Relaxed structures: Im-3m Ta(110) on I4/mmm Tb2O2Te(102)

15 cells of Ta(110) on 2 of Tb2O2Te(102), with [1-12] along [010]; the film is strained by +3.0% and −2.9% in the plane and +0.2% along its normal. The learned potential PET-MAD placed the film on the substrate, for up to three pairs of terminations. DFT then relaxed up to 6 Å on each side of the interface, with the rest of the substrate held and the rest of the film rigid, and the same atoms of each slab alone.

The interface (O56Ta75Tb56Te28), relaxed in r2SCAN+rVV10:
215
Lattice="7.8342 0 0 0 14.6979 0 0 0 48" pbc="T T F"
Tb 0 8.597 7.171
Tb 3.917 8.597 7.171
O 1.957 9.524 7.417
O 5.874 9.524 7.417
Te 1.952 6.065 7.526
Te 5.869 6.065 7.526
O 1.959 2.408 7.621
O 5.877 2.408 7.621
Tb 0 3.317 8.164
Tb 3.917 3.317 8.164
Tb 1.959 0.509 8.796
Tb 5.877 0.509 8.796
Te 3.909 12.558 9.174
Te 7.826 12.558 9.174
O 0 1.444 9.28
O 3.917 1.444 9.28
O -0.001 8.83 9.254
O 3.917 8.83 9.254
Tb 1.957 9.795 9.69
Tb 5.875 9.795 9.69
Tb 3.916 6.849 10.32
Tb 7.833 6.849 10.32
Te 1.96 4.132 10.854
Te 5.877 4.132 10.854
O 1.958 7.823 10.859
O 5.875 7.823 10.859
O 1.959 0.498 10.959
O 5.876 0.498 10.959
Tb 3.916 1.386 11.537
Tb 7.833 1.386 11.537
Tb 1.958 13.172 11.933
Tb 5.875 13.172 11.933
O 0 6.765 12.516
O 3.917 6.765 12.516
Te 0 10.439 12.516
Te 3.917 10.439 12.516
O 0 14.114 12.516
O 3.917 14.114 12.516
Tb 1.958 7.693 13.101
Tb 5.876 7.693 13.101
Tb 0 4.793 13.589
Tb 3.917 4.793 13.589
Te 1.958 2.046 14.173
Te 5.876 2.046 14.173
O 1.958 5.721 14.173
O 5.876 5.721 14.173
O 1.958 13.07 14.173
O 5.876 13.07 14.173
Tb 0 13.998 14.758
Tb 3.917 13.998 14.758
Tb 1.958 11.098 15.246
Tb 5.876 11.098 15.246
O 0 4.677 15.831
O 3.917 4.677 15.831
Te 0 8.351 15.831
Te 3.917 8.351 15.831
O 0 12.026 15.831
O 3.917 12.026 15.831
Tb 1.958 5.605 16.415
Tb 5.876 5.605 16.415
Tb 0 2.705 16.903
Tb 3.917 2.705 16.903
O 1.958 3.633 17.488
O 5.876 3.633 17.488
O 1.958 10.982 17.488
O 5.876 10.982 17.488
Te 1.958 14.656 17.488
Te 5.876 14.656 17.488
Tb 0 11.91 18.072
Tb 3.917 11.91 18.072
Tb 1.958 9.01 18.56
Tb 5.876 9.01 18.56
O 0 2.589 19.145
O 3.917 2.589 19.145
Te 0 6.264 19.145
Te 3.917 6.264 19.145
O 0 9.938 19.145
O 3.917 9.938 19.145
Tb 1.958 3.517 19.729
Tb 5.876 3.517 19.729
Tb 0 0.618 20.218
Tb 3.917 0.618 20.218
O 1.958 1.545 20.802
O 5.876 1.545 20.802
O 1.958 8.894 20.802
O 5.876 8.894 20.802
Te 1.958 12.569 20.802
Te 5.876 12.569 20.802
Tb 0 9.822 21.386
Tb 3.917 9.822 21.386
Tb 1.958 6.923 21.875
Tb 5.876 6.923 21.875
O 0 0.501 22.459
O 3.917 0.501 22.459
Te 0 4.176 22.459
Te 3.917 4.176 22.459
O 0 7.85 22.459
O 3.917 7.85 22.459
Tb 1.958 1.429 23.043
Tb 5.876 1.429 23.043
Tb 0 13.228 23.532
Tb 3.917 13.228 23.532
O 1.958 6.806 24.116
O 5.876 6.806 24.116
Te 1.958 10.481 24.116
Te 5.876 10.481 24.116
O 1.958 14.155 24.116
O 5.876 14.155 24.116
Tb 3.918 7.734 24.72
Tb 7.831 7.744 24.716
Tb 1.958 4.883 25.248
Tb 5.869 4.879 25.316
O 3.929 5.789 25.837
O 7.816 5.788 25.812
O 3.936 13.098 25.757
O 7.83 13.104 25.774
Te 3.889 2.092 25.908
Te 7.8 2.117 25.89
Tb 5.878 14.025 26.338
Tb 1.97 14.05 26.286
Tb 3.921 10.991 26.749
Tb 0.03 11.017 26.796
O 1.986 12.013 27.18
Te 1.961 8.419 27.345
O 5.881 11.98 27.305
Te 5.891 8.461 27.449
O 1.946 4.884 27.488
O 5.876 4.893 27.66
Tb 0.026 5.945 28.066
Tb 3.877 5.873 28.121
Tb 1.914 2.892 28.469
Tb 5.907 3.085 28.938
Te 0.067 0.171 29.202
O 3.755 3.827 29.232
O 3.781 10.774 29.214
O 0.166 11.015 29.239
Te 4.049 14.562 29.173
O 0.164 4.021 29.327
Tb 2.033 12.176 29.319
Tb 5.857 11.727 29.452
Ta 3.378 4.011 31.247
Ta 3.454 10.034 31.181
Ta 0.537 4.655 31.277
Ta 0.547 10.492 31.295
Ta 0.622 7.609 31.544
Ta 5.865 -0.001 31.551
Ta 3.306 1.156 31.644
Ta 0.662 1.874 31.557
Ta 5.835 5.858 31.619
Ta 3.328 6.962 31.598
Ta 5.893 8.769 31.596
Ta 0.59 13.712 31.828
Ta 3.398 12.946 31.852
Ta 5.855 2.952 31.969
Ta 5.979 11.657 32.129
Ta 1.964 2.996 33.843
Ta 1.941 5.886 33.826
Ta 1.98 8.782 33.78
Ta 7.195 1.01 33.915
Ta 4.543 4.932 33.908
Ta 7.181 6.84 33.9
Ta 4.569 7.818 33.916
Ta 7.222 9.72 33.904
Ta 1.923 11.689 33.867
Ta 1.981 0.04 33.954
Ta 4.533 1.985 34.006
Ta 7.232 3.954 33.982
Ta 4.478 10.716 33.985
Ta 4.595 13.745 33.985
Ta 7.242 12.757 34.085
Ta 5.879 0.001 36.245
Ta 3.268 0.981 36.245
Ta 0.657 1.96 36.245
Ta 5.879 2.94 36.245
Ta 3.268 3.92 36.245
Ta 0.657 4.9 36.245
Ta 5.879 5.88 36.245
Ta 3.268 6.86 36.245
Ta 0.656 7.84 36.245
Ta 5.879 8.819 36.245
Ta 3.268 9.799 36.245
Ta 0.656 10.779 36.245
Ta 5.879 11.759 36.245
Ta 3.268 12.739 36.245
Ta 0.656 13.719 36.245
Ta 1.962 0.001 38.609
Ta 7.185 0.98 38.609
Ta 4.574 1.96 38.609
Ta 1.962 2.94 38.609
Ta 7.185 3.92 38.609
Ta 4.574 4.9 38.609
Ta 1.962 5.88 38.609
Ta 7.185 6.86 38.609
Ta 4.574 7.84 38.609
Ta 1.962 8.819 38.609
Ta 7.185 9.799 38.609
Ta 4.574 10.779 38.609
Ta 1.962 11.759 38.609
Ta 7.185 12.739 38.609
Ta 4.574 13.719 38.609
Ta 3.268 0.977 40.821
Ta 0.657 1.957 40.821
Ta 5.88 2.937 40.821
Ta 3.268 3.917 40.821
Ta 0.657 4.896 40.821
Ta 5.88 5.876 40.821
Ta 3.268 6.856 40.821
Ta 0.657 7.836 40.821
Ta 5.88 8.816 40.821
Ta 3.268 9.796 40.821
Ta 0.657 10.776 40.821
Ta 5.88 11.755 40.821
Ta 3.268 12.735 40.821
Ta 0.657 13.715 40.821
Ta 5.88 14.695 40.821

The strained slab of Im-3m Ta(110) alone (Ta75), relaxed in r2SCAN+rVV10:
75
Lattice="7.8342 0 0 0 14.6979 0 0 0 22.4" pbc="T T F"
Ta 3.303 0.935 6.646
Ta 0.691 1.915 6.647
Ta 5.914 2.895 6.646
Ta 3.303 3.874 6.647
Ta 0.692 4.856 6.647
Ta 5.914 5.833 6.646
Ta 3.303 6.814 6.647
Ta 0.691 7.795 6.646
Ta 5.914 8.773 6.647
Ta 3.303 9.755 6.647
Ta 0.691 10.733 6.647
Ta 5.914 11.714 6.647
Ta 3.303 12.694 6.646
Ta 0.691 13.672 6.647
Ta 5.914 14.654 6.647
Ta 7.22 0.935 8.881
Ta 4.608 1.915 8.881
Ta 1.997 2.895 8.881
Ta 7.22 3.875 8.881
Ta 4.608 4.854 8.881
Ta 1.997 5.835 8.881
Ta 7.22 6.814 8.881
Ta 4.608 7.794 8.881
Ta 1.997 8.774 8.881
Ta 7.22 9.754 8.881
Ta 4.608 10.734 8.881
Ta 1.997 11.714 8.881
Ta 7.22 12.693 8.881
Ta 4.608 13.674 8.881
Ta 1.997 14.653 8.881
Ta 3.303 0.935 11.202
Ta 0.692 1.915 11.202
Ta 5.914 2.895 11.202
Ta 3.303 3.875 11.202
Ta 0.692 4.855 11.202
Ta 5.914 5.835 11.202
Ta 3.303 6.814 11.202
Ta 0.691 7.794 11.202
Ta 5.914 8.774 11.202
Ta 3.303 9.754 11.202
Ta 0.691 10.734 11.202
Ta 5.914 11.714 11.202
Ta 3.303 12.694 11.202
Ta 0.691 13.673 11.202
Ta 5.914 14.653 11.202
Ta 7.22 0.935 13.566
Ta 4.608 1.915 13.566
Ta 1.997 2.895 13.566
Ta 7.22 3.875 13.566
Ta 4.608 4.855 13.566
Ta 1.997 5.834 13.566
Ta 7.22 6.814 13.566
Ta 4.608 7.794 13.566
Ta 1.997 8.774 13.566
Ta 7.22 9.754 13.566
Ta 4.608 10.734 13.566
Ta 1.997 11.714 13.566
Ta 7.22 12.694 13.566
Ta 4.608 13.673 13.566
Ta 1.997 14.653 13.566
Ta 3.303 0.932 15.777
Ta 0.692 1.912 15.777
Ta 5.914 2.891 15.777
Ta 3.303 3.871 15.777
Ta 0.692 4.851 15.777
Ta 5.914 5.831 15.777
Ta 3.303 6.811 15.777
Ta 0.692 7.791 15.777
Ta 5.914 8.771 15.777
Ta 3.303 9.75 15.777
Ta 0.692 10.73 15.777
Ta 5.914 11.71 15.777
Ta 3.303 12.69 15.777
Ta 0.692 13.67 15.777
Ta 5.914 14.65 15.777
